Relaxed structures: amorphous Zr53Ta40Lu7 oxide

A learned potential made each cell by melting and quenching, and DFT then relaxed it at 0 K.

A cell of the glass, with its volume free (Lu2O67Ta12Zr17), relaxed in r2SCAN+rVV10:
98
Lattice="10.6562 0 0 0 10.6562 0 0 0 10.6562" pbc="T T T"
O 4.421 3.178 0.326
Zr 8.629 2.641 0.528
O 2.644 8.028 0.644
O 5.292 8.586 0.608
O 4.36 6.111 0.733
O 9.269 0.802 0.861
O 5.807 0.547 1.325
Zr 2.522 2.861 1.286
O 1.541 4.655 1.25
O 8.864 9.078 1.434
O 0.866 10.152 1.411
Zr 5.663 4.83 1.533
O 7.042 2.938 1.8
Ta 8.636 7.252 1.76
O 6.861 6.472 1.914
O 10.278 6.388 1.95
Zr 4.227 7.787 2.066
O 9.48 3.808 2.158
O 3.102 1.171 2.396
O 4.047 3.839 2.617
Ta 0.438 4.814 2.714
Zr 9.914 10.447 2.723
Lu 5.252 1.888 2.922
O 1.44 3.09 3.135
O 2.792 8.744 3.247
O 4.599 6.178 3.263
O 9.568 1.641 3.566
O 6.613 4.579 3.571
O 5.792 8.478 3.563
O 8.411 7.215 3.675
Zr 8.092 3.124 3.768
O 0.064 8.546 3.761
O 0.895 0.293 3.904
O 1.952 5.765 3.867
Ta 2.811 10.587 3.874
O 4.69 0.123 4.064
O 8.464 9.907 4.143
O 6.938 1.487 4.172
Zr 6.525 6.633 4.197
Ta 3.73 4.737 4.343
O 10.137 4.046 4.579
Zr 0.533 2.154 4.707
Zr 6.462 10.073 4.822
O 4.582 3.078 4.911
Zr 1.535 7.753 4.882
O 2.51 1.551 5.162
Zr 9.288 8.39 5.28
O 10.15 6.504 5.485
O 4.944 5.731 5.592
O 2.724 9.401 5.61
O 7.43 5.568 5.833
O 7.356 8.146 5.835
O 2.66 4.177 5.895
O 8.38 2.966 5.979
Zr 9.407 4.94 6.429
O 0.337 8.746 6.376
O 5.359 9.229 6.402
O 10.44 1.209 6.488
O 4.82 0.951 6.569
Ta 3.651 2.342 6.569
O 1.818 6.619 6.657
O 7.58 0.069 6.769
Ta 8.719 1.517 7.104
Ta 6 5.291 7.189
Zr 3.664 9.926 7.352
O 5.371 3.432 7.538
O 0.466 3.93 7.462
O 2.453 0.948 7.592
Ta 2.18 5.035 7.727
Zr 6.865 8.841 7.81
O 7.697 4.414 7.907
O 4.139 5.655 8.045
O 9.595 6.184 8.149
Zr 0.42 7.749 8.158
O 9.045 8.864 8.178
O 2.885 3.239 8.28
O 6.62 6.768 8.259
Zr 0.949 1.919 8.604
O 2.315 8.734 8.606
O 9.394 1.851 8.818
O 4.942 8.975 8.773
O 4.956 1.133 9.121
O 1.712 6.126 9.159
O 0.476 0.024 9.355
Ta 5.501 2.873 9.442
Ta 8.22 5.541 9.423
Lu 3.806 7.193 9.606
O 7.2 9.988 9.631
O 7.156 2.213 9.827
Zr 9.297 9.81 10.046
O 0.108 8.343 10.109
O 9.311 4.332 10.242
O 6.48 4.715 10.192
O 1.331 2.327 10.473
O 8.282 7.1 10.495
Ta 5.403 10.306 10.467
Ta 1.754 9.555 10.572
O 3.394 10.496 10.551

A cell of the glass, with its volume free (Lu3O69Ta13Zr16), relaxed in r2SCAN+rVV10:
101
Lattice="10.9596 0 0 0 10.9596 0 0 0 10.9596" pbc="T T T"
O 8.656 8.295 0.005
O 6.894 1.119 0.206
O 0.554 9.927 0.432
Zr 4.369 10.118 0.549
Zr 8.236 4.397 0.56
O 0.693 1.94 0.926
Zr 6.652 7.809 1.028
O 3.581 2.585 1.213
Zr 4.95 4.039 1.379
O 7.713 6.129 1.419
O 9.098 2.726 1.469
O 1.434 4.416 1.483
Ta 0.697 6.192 1.546
Zr 9.747 9.46 1.509
O 10.005 5.059 1.933
O 3.312 0.053 2.005
O 6.758 3.429 1.957
O 5.14 8.807 1.991
O 10.362 7.534 2.136
Zr 7.441 1.476 2.15
O 8.919 0.113 2.291
Zr 10.88 3.181 2.43
O 7.853 8.646 2.601
O 4.018 5.041 2.785
O 1.834 6.798 2.932
Ta 3.252 1.671 2.95
O 6.316 0.075 3.223
O 5.999 6.848 3.239
O 1.867 2.845 3.408
Lu 8.583 6.682 3.415
O 10.757 9.62 3.398
O 4.806 2.254 3.741
O 10.82 1.532 3.757
Zr 6.113 9.035 3.871
Zr 0.653 7.965 4.147
Ta 4.457 6.231 4.159
O 8.05 1.895 4.29
Lu 9.511 0.071 4.363
O 10.627 3.874 4.482
O 2.564 0.669 4.619
O 7.85 5.127 4.689
O 4.317 8.13 4.72
O 10.179 6.995 4.834
Lu 6.089 1.327 5.243
Zr 0.886 2.339 5.3
O 7.39 7.85 5.298
Zr 8.823 3.548 5.393
O 5.351 5.343 5.48
O 6.235 10.138 5.646
O 1.724 8.79 5.676
O 2.899 6.307 5.77
O 2.501 3.505 5.873
O 0.262 0.232 6.054
Ta 2.25 10.579 6.126
O 8.646 10.476 6.281
Zr 7.102 5.989 6.43
O 7.081 2.919 6.469
O 3.892 9.876 6.624
O 10.135 2.463 6.74
Ta 3.73 7.89 6.766
Ta 7.288 9.199 7.015
Ta 2.427 4.828 7.145
O 8.766 4.825 7.089
O 5.564 7.706 7.124
O 2.376 1.116 7.32
O 5.127 1.634 7.277
O 0.649 4.945 7.474
Zr 9.95 0.344 7.706
O 7.961 7.394 7.782
O 6.213 4.882 8.128
O 3.702 6.07 8.138
O 2.572 8.386 8.17
Ta 6.697 2.853 8.344
O 6.359 9.961 8.416
O 7.751 1.166 8.482
Zr 10.023 3.911 8.536
Ta 3.76 1.63 8.619
O 2.851 3.543 8.601
O 8.787 9.62 8.568
O 10.832 7.745 8.753
O 0.54 10.459 8.84
O 10.334 1.808 9.164
Ta 9.137 7.497 9.291
O 5.156 2.834 9.471
O 8.144 3.456 9.502
Ta 5.024 5.574 9.54
O 4.325 0.286 9.747
Zr 1.463 8.668 9.779
O 2.067 1.493 9.927
O 9.159 5.711 9.877
Ta 7.52 10.769 9.897
O 0.349 4.111 10.027
O 5.635 7.15 10.223
Ta 0.306 0.716 10.475
Zr 2.054 3.452 10.706
O 9.32 10.936 10.706
O 6.228 4.719 10.847
O 3.686 4.898 10.78
O 3.131 8.868 10.837
O 1.141 6.952 10.906
O 6.405 9.606 10.953

A cell of the glass, with its volume free (Lu2O67Ta12Zr17), relaxed in r2SCAN+rVV10:
98
Lattice="10.7224 0 0 0 10.7224 0 0 0 10.7224" pbc="T T T"
O 1.377 4.443 0.015
O 6.878 10.414 0.186
Zr 10.334 1.151 0.544
O 6.67 3.947 0.567
O 4.133 5.098 0.732
O 5.078 8.016 0.985
O 10.448 9.987 1.092
O 5.626 1.571 1.172
Ta 0.435 8.221 1.187
Ta 4.809 3.44 1.313
Ta 8.365 3.722 1.276
O 8.396 1.66 1.402
O 3.051 2.712 1.455
O 9.467 7.502 1.501
Zr 7.383 7.463 1.732
O 10.112 4.429 1.772
Ta 6.872 0.316 2.046
Zr 1.388 4.067 2
O 2.151 7.785 1.998
O 2.738 10.439 2.017
O 0.701 2.038 2.096
O 7.89 5.605 2.214
Zr 3.92 8.832 2.424
O 7.933 9.409 2.443
O 5.435 10.164 2.923
Ta 2.396 1.289 2.961
O 0.806 5.76 3.05
O 5.126 3.939 3.121
O 8.327 3.448 3.19
O 0.194 8.516 3.343
O 5.996 7.492 3.397
O 4.198 1.5 3.464
O 2.45 3.495 3.708
Zr 9.52 5.236 3.709
O 7.182 1.141 3.807
O 3.317 6.156 3.87
Zr 9.215 9.391 4.138
Zr 1.574 7.255 4.235
O 9.683 0.577 4.369
O 3.177 8.722 4.374
O 1.759 0.599 4.532
Ta 3.886 4.528 4.498
O 8.563 7.056 4.46
O 10.511 3.503 4.713
Zr 8.671 2.328 4.842
Zr 5.402 1.152 4.899
Ta 6.647 7.39 5.14
O 5.655 5.357 5.318
O 7.366 9.099 5.328
O 0.139 6.044 5.358
O 8.389 4.456 5.541
O 4.283 2.745 5.631
O 10.166 9.152 5.918
O 6.822 2.5 5.961
O 4.427 10.575 6.028
Lu 0.395 0.474 6.143
O 2.668 4.653 6.095
O 5.071 7.769 6.241
Ta 3.629 8.889 6.274
Zr 0.675 4.264 6.384
O 1.989 7.768 6.437
Ta 6.738 4.338 6.57
Lu 9.571 7.272 6.569
O 1.586 2.331 6.721
O 9.426 1.757 6.761
O 7.444 6.434 6.879
Ta 3.312 2.882 7.316
O 5.007 4.06 7.651
O 1.39 10.167 7.77
O 0.313 6.153 8.007
O 10.391 3.827 8.166
O 3.474 8.974 8.245
O 7.635 4.225 8.284
O 3.678 1.261 8.363
Zr 8.768 2.349 8.548
O 2.533 4.112 8.517
O 8.853 8.062 8.471
Zr 1.64 7.729 8.641
O 6.128 9.428 8.551
O 7.027 1.289 8.702
Zr 7.659 6.39 9.002
O 5.669 6.349 9.132
Zr 7.92 9.724 9.3
Ta 2.388 10.666 9.311
Zr 4.142 4.954 9.431
O 3.199 6.818 9.392
O 9.377 0.526 9.45
Ta 10.685 5.038 9.709
Zr 4.933 8.255 9.715
Zr 5.401 1.082 9.834
O 4.683 2.98 10.014
O 1.336 1.203 10.138
O 1.591 9.111 10.221
O 8.916 5.467 10.295
O 0.499 6.925 10.332
O 4.088 10.272 10.301
O 9.575 3.072 10.407
O 7.28 7.875 10.43

A cell of the glass, with its volume free (LuO68Ta13Zr17), relaxed in r2SCAN+rVV10:
99
Lattice="10.9061 0 0 0 10.9061 0 0 0 10.9061" pbc="T T T"
Zr 6.6 8.603 0.02
O 2.118 4.363 0.46
O 7.496 10.421 0.595
O 10.891 7.623 0.715
O 4.772 9.062 0.736
O 8.218 4.839 0.824
Ta 9.106 6.448 0.79
Zr 6.425 3.707 0.943
O 5.664 5.528 0.863
O 2.328 6.812 0.922
O 2.573 10.267 0.881
Zr 9.374 0.576 1.019
Zr 3.726 1.466 0.982
Ta 0.566 3.232 0.964
O 10.799 5.298 1.019
Ta 0.881 9.282 1.006
O 6.051 1.501 1.07
Zr 3.756 5.399 1.346
O 1.886 1.968 1.405
O 4.353 3.39 1.361
O 7.355 7.577 1.738
O 9.994 2.41 2.049
O 10.612 10.285 2.213
Zr 0.941 6.408 2.532
O 4.226 0.573 2.632
Lu 3.731 9.308 2.63
O 9.646 6.829 2.654
O 1.589 8.49 2.718
O 0.862 4.027 2.845
O 8.286 0.481 2.871
O 6.723 3.017 2.937
O 4.702 7.242 3.011
Zr 6.281 0.82 3.066
O 2.85 5.68 3.296
O 5.944 9.639 3.251
Ta 6.547 7.857 3.534
Ta 10.659 3.037 4.03
Zr 9.592 10.513 4.19
O 9.09 3.983 4.305
O 7.527 6.231 4.296
O 8.187 8.719 4.266
O 10.823 1.191 4.381
Zr 7.075 4.179 4.503
O 0.285 6.212 4.467
O 5.186 4.861 4.647
Zr 9.393 7.088 4.679
Ta 3.989 6.26 4.872
O 3.403 9.883 4.891
O 5.686 0.97 4.964
O 10.66 8.892 4.958
O 5.448 7.623 5.266
O 2.35 7.264 5.451
O 0.573 3.702 5.59
O 8.589 0.262 5.749
Zr 1.564 9.089 5.827
Ta 4.634 10.74 6.034
O 2.979 4.82 6.082
O 7.075 3.213 6.222
Zr 1.087 5.52 6.201
O 6.29 9.792 6.581
O 3.656 1.283 6.701
O 9.814 6.391 6.694
O 1.221 10.873 6.918
O 4.195 6.6 7.109
Zr 5.516 8.025 7.467
O 0.877 8.368 7.512
Zr 8.049 10.619 7.497
O 7.278 6.986 7.702
O 3.957 9.591 7.655
Ta 2.135 1.568 7.845
O 0.457 2.442 7.867
O 5.466 4.536 8.032
O 6.816 1.314 8.15
Ta 6.832 3.272 8.068
Ta 3.571 4.988 8.113
O 9.313 8.975 8.061
O 1.566 5.561 8.192
Ta 9.039 7.126 8.296
O 9.699 0.604 8.43
O 3.05 3.135 8.481
O 8.598 3.722 8.538
Zr 0.38 9.926 8.678
Ta 9.978 2.457 9.189
O 6.874 10 9.243
O 2.09 0.392 9.281
O 5.146 8.08 9.458
O 10.119 6.301 9.628
O 3.484 5.716 9.819
O 6.162 2.887 9.943
Zr 3.632 9.52 9.892
O 0.065 3.898 9.996
O 1.708 8.757 9.954
O 4.611 0.492 10.135
Ta 6.586 0.819 10.188
Zr 1.246 5.909 10.242
O 8.109 7.39 10.214
O 8.368 1.726 10.425
O 10.453 10.074 10.65
O 10.816 1.646 10.744

A cell of the glass, with its volume free (Lu3O69Ta13Zr16), relaxed in r2SCAN+rVV10:
101
Lattice="10.9445 0 0 0 10.9445 0 0 0 10.9445" pbc="T T T"
O 7.4 3.191 0.108
O 0.062 7.359 0.075
O 6.57 0.017 0.23
Ta 1.59 3.78 0.198
O 8.268 6.018 0.173
O 10.503 3.855 0.274
Ta 6.947 9.153 0.297
O 3.414 7.42 0.688
O 1.477 1.75 0.752
O 5.49 5.5 0.924
O 10.809 10.511 0.86
O 9.142 1.613 1.006
O 4.574 1.777 1.071
Ta 6.393 1.787 1.196
Ta 7.168 4.954 1.343
O 8.474 8.726 1.548
Zr 10.637 8.589 1.556
O 2.041 4.593 1.709
O 3.807 10.18 1.873
O 6.115 8.502 1.992
Ta 10.552 1.057 2.15
Zr 3.041 0.951 2.259
O 6.256 3.441 2.324
Zr 3.993 8.284 2.333
O 8.911 4.291 2.37
Lu 4.206 4.464 2.362
O 1.403 8.136 2.537
O 6.844 0.893 2.749
O 7.318 6.149 2.868
O 1.212 0.27 3
O 0.176 2.714 3.041
O 3.887 6.388 3.234
O 9.859 7.686 3.24
O 3.45 2.653 3.284
Ta 7.772 7.938 3.286
O 9.608 0.48 3.604
Ta 9.938 3.943 3.789
O 0.084 5.393 4.216
Zr 0.785 7.348 4.294
O 7.859 9.606 4.309
O 3.273 0.39 4.421
O 5.965 7.753 4.532
O 3.478 8.513 4.483
Zr 7.68 0.719 4.567
O 4.817 4.578 4.588
O 8.829 2.795 4.868
O 0.442 9.326 5.02
Zr 1.147 0.354 5.068
Ta 4.33 6.641 5.093
O 6.134 2.123 5.204
Zr 4.015 2.329 5.195
O 8.274 7.346 5.182
O 5.971 10.526 5.554
O 2.507 6.405 5.699
O 2.071 2.255 5.817
Zr 6.433 4.177 5.945
Zr 3.947 9.957 5.916
Zr 6.919 8.792 6.127
O 10.813 7.121 6.202
O 8.46 4.918 6.279
O 8.22 0.695 6.605
O 10.922 1.219 6.551
O 5.45 5.894 6.559
O 2.041 10.229 6.645
O 4.239 0.87 6.793
Ta 8.956 6.636 6.827
O 4.687 3.387 6.909
O 4.88 8.331 6.857
Lu 9.209 2.745 7.073
O 9.112 9.039 7.059
Zr 0.344 9.056 7.126
O 0.145 3.926 7.173
Zr 6.138 1.182 7.375
O 7.122 3.003 7.396
Lu 1.424 5.748 7.533
Ta 1.29 2.407 7.594
O 7.36 7.281 7.677
O 6.755 10.158 8.031
O 2.545 3.84 8.057
O 1.313 7.833 8.252
O 10.03 6.41 8.403
Ta 8.635 10.357 8.434
Zr 5.347 6.899 8.521
O 10.668 10.348 8.686
O 2.258 1.24 8.782
O 3.412 6.603 8.806
Ta 4.413 3.546 8.859
O 8.491 1.254 9.096
O 8.999 4.092 9.104
O 5.607 4.942 9.066
O 5.341 1.969 9.153
O 10.909 2.143 9.27
O 1.224 5.34 9.939
Zr 1.098 0.222 10.044
O 8.462 9.324 9.984
O 5.916 8.145 10.066
Ta 9.205 2.642 10.245
Zr 9.994 5.681 10.215
Zr 2.119 7.482 10.184
O 2.032 9.509 10.31
O 3.368 3.62 10.509

A cell of the glass, with its volume free (Lu2O67Ta12Zr17), relaxed in r2SCAN+rVV10:
98
Lattice="11.1702 0 0 0 11.1702 0 0 0 11.1702" pbc="T T T"
O 7.888 8.875 0.222
O 2.968 3.266 0.285
O 9.899 11.04 0.294
Zr 1.072 2.39 0.493
O 6.116 10.866 0.509
O 7.347 5.657 0.688
O 2.006 6.893 0.718
O 2.43 0.782 0.821
O 6.099 2.354 0.804
O 0.978 4.569 0.884
Ta 1.272 8.691 0.952
O 5.538 8.313 1.074
O 10.606 8.41 1.12
Ta 2.863 5.137 1.155
O 10.888 1.869 1.948
O 3.018 9.212 1.92
Zr 7.372 8.719 2.196
O 0.889 10.223 2.207
Zr 10.137 10.958 2.363
O 5.765 4.384 2.508
Zr 2.758 0.03 2.608
O 8.875 4.131 2.579
Ta 7.543 5.552 2.595
O 8.286 10.33 2.624
Ta 5.722 2.432 2.708
O 2.87 3.688 2.694
O 3.583 6.094 2.663
O 8.531 7.121 2.722
Zr 4.401 8.024 2.733
O 4.511 1.009 2.859
O 6.027 6.818 3.094
Ta 10.045 2.909 3.386
O 5.723 9.417 3.531
O 7.222 1.975 3.598
O 0.474 3.806 3.755
O 9.636 1.113 3.915
O 1.727 1.257 3.897
O 10.38 9.566 4.085
Zr 4.907 5.306 4.275
Ta 2.18 3.19 4.359
O 4.856 3.182 4.452
O 7.057 5.186 4.593
O 3.939 7.501 4.792
O 3.286 10.313 4.797
O 2.89 4.805 5.176
O 9.523 3.208 5.267
Zr 5.468 10.082 5.434
Lu 8.116 1.501 5.544
O 3.122 1.936 5.741
Ta 10.531 9.839 5.839
Ta 2.142 0.283 5.955
O 5.916 0.791 5.972
O 0.281 0.389 6.067
O 1.323 9.24 6.135
Ta 3.003 8.285 6.234
O 1 3.405 6.275
O 6.864 9.064 6.326
O 8.905 10.837 6.297
Zr 4.977 2.712 6.417
O 5.166 4.944 6.351
O 9.168 5.408 6.416
Zr 7.166 4.987 6.649
O 7.028 3.02 6.737
O 9.834 8.369 6.828
Ta 10.406 3.918 6.908
O 4.302 9.292 6.994
Zr 2.212 4.955 7.202
O 0.351 5.668 7.215
O 2.85 6.87 7.384
O 2.605 0.155 7.703
O 9.918 2.275 7.765
O 3.57 3.402 7.758
Zr 8.004 9.732 7.833
Zr 9.573 6.7 8.091
O 7.594 5.923 8.425
O 9.957 4.663 8.734
O 9.672 10.574 8.92
O 8.527 8.246 9.023
O 6.599 10.489 9.173
O 5.822 4.048 9.284
O 1.936 4.652 9.315
Zr 9.964 1.353 9.611
O 5.761 7.556 9.565
O 4.537 1.519 9.725
Zr 3.953 3.571 9.733
O 0.883 1.3 9.934
O 7.959 1.636 9.936
O 10.633 6.985 9.854
Lu 2.613 11.165 9.868
Zr 6.362 5.762 10.138
Zr 0.152 5.08 10.19
O 4.034 9.64 10.251
Ta 6.271 1.125 10.536
Ta 5.769 9.186 10.497
Zr 9.716 9.152 10.545
O 1.155 9.509 10.492
O 10.586 3.151 10.658
O 4.289 5.355 11.016
